Relaxed structures: I-42d CuInSe2(103) on R-3m Sr3V2O8(01-15)

1 cell of CuInSe2(103) on 1 of Sr3V2O8(01-15), with [010] along [2-1-10]; the film is strained by +0.4% and −3.6% in the plane and +2.0% along its normal. The learned potential PET-MAD placed the film on the substrate, for up to three pairs of terminations. DFT then relaxed up to 6 Å on each side of the interface, with the rest of the substrate held and the rest of the film rigid, and the same atoms of each slab alone.

The interface (14 Cu, 14 In, 48 O, 28 Se, 18 Sr and 12 V atoms), relaxed in r2SCAN+rVV10:
134
Lattice="5.5787 0 0 -2.7894 10.4826 0 0 0 56" pbc="T T F"
O -0.013 1.2 7.256
O 1.436 4.279 7.572
O 4.142 4.297 7.569
O 2.77 8.901 7.896
Sr 2.799 2.402 8.44
V 0.001 4.619 8.383
Sr 2.789 6.345 8.383
V -0.002 0.079 8.459
Sr 0.006 8.785 8.645
O 0.014 6.346 8.659
O 1.433 0.365 9.397
O 4.162 0.375 9.421
O -0.008 3.799 9.889
O 2.785 5.167 10.443
O -1.394 8.023 10.523
O 1.366 8.046 10.551
O 2.784 2.382 10.993
Sr 0.001 1.986 11.485
Sr -0.003 6.054 11.484
V 2.787 8.283 11.47
V 2.788 3.981 11.649
Sr -0.002 10.318 11.626
O 2.801 9.907 12.031
O 1.394 4.191 12.614
O 4.185 4.191 12.614
O 2.789 7.207 12.769
O 0 8.746 13.438
O 1.394 1.278 13.592
O 4.185 1.278 13.592
O 0 6.046 14.16
V 2.789 1.523 14.557
Sr 2.789 5.664 14.62
Sr 2.789 9.832 14.65
Sr 0 3.517 14.68
V 0 7.658 14.742
O 2.789 3.135 15.14
O -1.395 7.902 15.708
O 1.395 7.902 15.708
O 2.789 0.435 15.862
O 0 1.974 16.531
O 1.395 4.99 16.686
O 4.183 4.99 16.686
O 2.789 9.757 17.253
Sr 2.789 3.06 17.743
V 0 5.234 17.651
Sr 0 9.375 17.713
V 0 0.887 17.836
Sr 2.789 7.229 17.773
O 0 6.846 18.233
O 1.395 1.131 18.801
O 4.183 1.131 18.801
O 0 4.146 18.956
O 2.789 5.685 19.624
O 1.394 8.777 19.726
O -1.408 8.796 19.836
O 2.829 2.983 20.338
Sr 2.789 0.444 20.843
Sr 0.086 6.738 20.784
V 2.737 8.977 20.763
Sr 0.035 2.646 20.851
V 2.82 4.594 20.927
O 5.378 0.08 21.47
O 4.254 4.768 21.845
O 2.596 7.692 21.845
O 1.399 4.807 21.855
O -0.527 9.456 22.677
O 1.683 2.043 22.824
O -0.12 6.769 23.356
O 4.414 2.061 23.638
V 0.045 8.404 23.869
Sr 0.066 4.295 23.989
Sr 2.898 6.63 23.986
Sr 0.382 0.147 24.114
V 2.796 2.451 24.062
O 2.78 4.117 24.334
O 1.629 8.735 24.295
O -1.058 8.6 25.198
O 2.113 1.63 25.442
Se 1.195 5.935 26.424
In 0.116 8.136 27.023
Se 1.664 10.197 27.103
In 2.81 1.657 27.509
Se 4.212 3.805 27.596
Cu 2.74 5.598 28.225
Se -1.697 7.69 28.788
Cu 2.719 9.744 29.2
Se 1.327 1.168 29.579
In -0.13 3.338 29.853
Se 1.542 5.281 30.32
In -0.037 7.299 30.755
Se 1.304 9.505 31.09
Cu 2.689 0.916 31.539
Se 3.944 2.909 31.963
Cu 2.725 4.935 32.373
Se -1.443 6.81 32.873
In 2.725 8.967 33.202
Se 1.531 0.497 33.601
In -0.062 2.512 34.003
Se 1.349 4.669 34.329
Cu -0.067 6.541 34.825
Se 1.155 8.564 35.244
Cu 2.725 0.107 35.654
Se 4.136 1.982 36.154
In 2.725 4.14 36.483
Se -1.258 6.152 36.882
In 2.727 8.167 37.284
Se -1.44 10.324 37.61
Cu -0.067 1.713 38.106
Se 1.155 3.736 38.525
Cu -0.064 5.762 38.935
Se 1.347 7.637 39.435
In -0.064 9.795 39.764
Se 4.32 1.325 40.163
In 2.727 3.339 40.565
Se -1.44 5.496 40.891
Cu 2.722 7.368 41.387
Se -1.635 9.392 41.806
Cu -0.064 0.935 42.216
Se 1.346 2.81 42.716
In -0.064 4.967 43.045
Se 1.541 6.972 43.487
In -0.087 8.986 43.853
Se 4.169 0.627 44.177
Cu 2.835 2.559 44.598
Se 3.95 4.63 45.12
Cu 2.487 6.577 45.704
Se -1.446 8.443 45.99
In 5.405 0.073 46.433
Se 1.42 2.19 46.531
In 0.406 4.588 46.721
Cu 0.399 8.456 47.479
Cu 2.846 1.058 47.849
Se 1.566 6.429 47.903
Se 1.539 10.125 48.717

The strained slab of I-42d CuInSe2(103) alone (14 Cu, 14 In and 28 Se atoms), relaxed in r2SCAN+rVV10:
56
Lattice="5.5787 0 0 -2.7894 10.4826 0 0 0 35.84" pbc="T T F"
Se 1.558 5.854 6.563
Se 1.528 10.081 7.38
In 0.437 7.718 7.64
Se 4.155 3.763 8.308
In 3.117 1.461 8.61
Cu 2.558 5.621 8.673
Se -1.617 7.652 9.228
Cu 2.61 9.677 9.489
Se 1.204 1.07 10.246
In -0.06 3.395 10.475
Se 1.571 5.353 10.886
In -0.087 7.33 11.302
Se 1.366 9.473 11.594
Cu 2.727 0.867 12.101
Se 3.954 2.897 12.532
Cu 2.736 4.923 12.942
Se -1.432 6.798 13.442
In 2.736 8.955 13.771
Se 1.541 0.485 14.17
In -0.051 2.5 14.573
Se 1.36 4.657 14.898
Cu -0.056 6.529 15.395
Se 1.165 8.552 15.813
Cu 2.736 0.095 16.223
Se 4.146 1.97 16.723
In 2.736 4.128 17.052
Se -1.248 6.14 17.451
In 2.738 8.155 17.854
Se -1.43 10.312 18.179
Cu -0.056 1.701 18.676
Se 1.165 3.724 19.094
Cu -0.053 5.75 19.504
Se 1.357 7.625 20.004
In -0.054 9.783 20.333
Se 4.331 1.313 20.733
In 2.738 3.327 21.135
Se -1.43 5.484 21.46
Cu 2.733 7.356 21.957
Se -1.624 9.38 22.375
Cu -0.053 0.923 22.785
Se 1.357 2.798 23.285
In -0.054 4.955 23.614
Se 1.552 6.96 24.056
In -0.076 8.974 24.423
Se 4.18 0.615 24.746
Cu 2.845 2.547 25.167
Se 3.961 4.619 25.69
Cu 2.497 6.566 26.273
Se -1.435 8.431 26.559
In 5.415 0.061 27.002
Se 1.43 2.178 27.1
In 0.417 4.576 27.29
Cu 0.409 8.444 28.048
Cu 2.856 1.046 28.418
Se 1.576 6.417 28.472
Se 1.549 10.113 29.286

The interface (14 Cu, 14 In, 48 O, 28 Se, 18 Sr and 12 V atoms), relaxed in r2SCAN+rVV10:
134
Lattice="5.5787 0 0 -2.7894 10.4826 0 0 0 56" pbc="T T F"
O -0.013 1.2 7.392
O 1.436 4.279 7.708
O 4.142 4.297 7.705
O 2.77 8.901 8.032
V 0.001 4.619 8.519
Sr 2.789 6.345 8.519
V -0.002 0.079 8.595
Sr 2.799 2.402 8.576
O 0.014 6.346 8.795
Sr 0.006 8.785 8.781
O 1.433 0.365 9.533
O 4.162 0.375 9.557
O -0.008 3.799 10.025
O 2.785 5.167 10.579
O -1.394 8.023 10.659
O 1.366 8.046 10.687
O 2.784 2.382 11.129
Sr 0.001 1.986 11.621
Sr -0.003 6.054 11.62
V 2.787 8.283 11.606
V 2.788 3.981 11.784
Sr -0.002 10.318 11.761
O 2.801 9.907 12.167
O 1.394 4.191 12.75
O 4.185 4.191 12.75
O 2.789 7.207 12.905
O 0 8.746 13.573
O 1.394 1.278 13.728
O 4.185 1.278 13.728
O 0 6.046 14.296
V 2.789 1.523 14.693
Sr 0 3.517 14.816
Sr 2.789 5.664 14.756
Sr 2.789 9.832 14.786
V 0 7.658 14.878
O 2.789 3.135 15.276
O -1.395 7.902 15.843
O 1.395 7.902 15.843
O 2.789 0.435 15.998
O 0 1.974 16.667
O 1.395 4.99 16.821
O 4.183 4.99 16.821
O 2.789 9.757 17.389
V 0 5.234 17.786
Sr 0 9.375 17.849
Sr 2.789 3.06 17.879
Sr 2.789 7.229 17.909
V 0 0.887 17.972
O 0 6.846 18.369
O 1.395 1.131 18.937
O 4.183 1.131 18.937
O 0 4.146 19.091
O 2.789 5.685 19.76
O -1.48 8.687 19.884
O 1.316 8.705 19.928
O 2.895 3.008 20.473
Sr -0.046 2.576 20.885
V 2.721 8.908 20.873
Sr 2.779 0.43 21.015
Sr -0.103 6.776 21.002
V 2.734 4.608 21.067
O 5.477 0.032 21.477
O 1.238 4.758 21.886
O 4.024 4.953 22.139
O 2.702 7.782 22.139
O 1.487 1.977 22.81
O -0.347 9.228 22.799
O 4.272 2.024 23.084
O 0.123 6.633 23.644
V 2.778 2.209 23.919
Sr 0.01 4.063 23.991
Sr -2.494 10.425 23.972
Sr 2.714 6.404 24.13
V 0.004 8.266 24.162
O 2.667 3.806 24.57
O 1.478 8.657 24.847
O 2.581 0.87 24.953
O -1.381 8.334 25.256
Se -0.037 1.954 26.354
Cu 3.719 0.56 26.468
Se 0.292 5.762 26.841
Cu -0.95 3.88 27.379
In -1.16 7.807 27.399
Se 0.208 9.818 28.235
In 1.432 1.413 28.378
Se 2.778 3.618 28.758
Cu 1.207 5.433 29.023
Se 2.715 7.349 29.41
Cu 1.621 9.317 30.139
Se 0.026 0.872 30.508
In 4.21 3.038 30.837
Se 0.233 5.06 31.188
In -1.38 7.052 31.602
Se 0.031 9.209 31.927
Cu 1.404 0.598 32.424
Se 2.625 2.622 32.842
Cu 1.407 4.647 33.252
Se 2.817 6.522 33.752
In 1.407 8.68 34.081
Se 0.212 0.21 34.481
In 4.198 2.224 34.883
Se 0.031 4.381 35.208
Cu -1.385 6.253 35.705
Se -0.164 8.277 36.123
Cu -1.382 10.302 36.533
Se 2.817 1.695 37.033
In 1.407 3.852 37.362
Se 3.002 5.865 37.762
In 1.409 7.879 38.164
Se 2.82 10.037 38.489
Cu 4.194 1.426 38.986
Se -0.164 3.449 39.404
Cu -1.382 5.475 39.814
Se 0.028 7.35 40.314
In -1.383 9.507 40.644
Se 3.002 1.037 41.043
In 1.409 3.052 41.445
Se 2.82 5.209 41.77
Cu 1.404 7.081 42.267
Se 2.626 9.104 42.685
Cu 4.198 0.655 43.114
Se 0.029 2.545 43.613
In 4.165 4.689 43.908
Se 0.241 6.663 44.324
In -1.387 8.621 44.752
Se 2.664 0.459 44.968
Cu 1.253 2.319 45.707
Se 2.634 4.343 45.975
Cu 1.221 6.337 46.531
In 4.592 0.076 46.593
Se 2.813 8.253 46.908
In -0.906 4.292 47.583
Se 0.2 1.938 47.84
Se 0.228 6.157 48.652

The strained slab of I-42d CuInSe2(103) alone (14 Cu, 14 In and 28 Se atoms), relaxed in r2SCAN+rVV10:
56
Lattice="5.5787 0 0 -2.7894 10.4826 0 0 0 35.84" pbc="T T F"
Se 0.221 1.862 6.55
Cu 4.337 0.428 7.417
Se 0.263 5.563 7.378
Cu -0.885 3.536 7.801
In -0.919 7.393 8.54
Se 0.096 9.797 8.719
In 1.285 1.431 8.844
Se 2.835 3.532 9.276
Cu 1.198 5.39 9.566
Se 2.642 7.36 10.159
Cu 1.494 9.429 10.655
Se 0.061 0.858 11.106
In 4.184 2.988 11.421
Se 0.238 5.006 11.785
In -1.37 7.011 12.232
Se 0.041 9.168 12.557
Cu 1.415 0.557 13.054
Se 2.636 2.58 13.472
Cu 1.417 4.606 13.882
Se 2.828 6.481 14.382
In 1.417 8.639 14.711
Se 0.223 0.169 15.111
In 4.209 2.183 15.513
Se 0.041 4.34 15.838
Cu -1.375 6.212 16.335
Se -0.153 8.236 16.753
Cu -1.372 10.261 17.163
Se 2.828 1.654 17.663
In 1.417 3.811 17.992
Se 3.012 5.824 18.392
In 1.42 7.838 18.794
Se 2.831 9.995 19.119
Cu 4.204 1.385 19.616
Se -0.153 3.408 20.034
Cu -1.372 5.434 20.445
Se 0.039 7.309 20.944
In -1.372 9.466 21.273
Se 3.013 0.996 21.673
In 1.42 3.011 22.075
Se 2.831 5.168 22.401
Cu 1.415 7.04 22.897
Se 2.636 9.063 23.315
Cu 4.209 0.614 23.744
Se 0.039 2.504 24.243
In 4.176 4.647 24.538
Se 0.251 6.622 24.954
In -1.376 8.58 25.382
Se 2.675 0.418 25.598
Cu 1.264 2.278 26.337
Se 2.644 4.302 26.605
In 4.603 0.035 27.223
Cu 1.232 6.296 27.161
Se 2.824 8.212 27.538
In -0.895 4.25 28.213
Se 0.211 1.897 28.47
Se 0.239 6.116 29.282
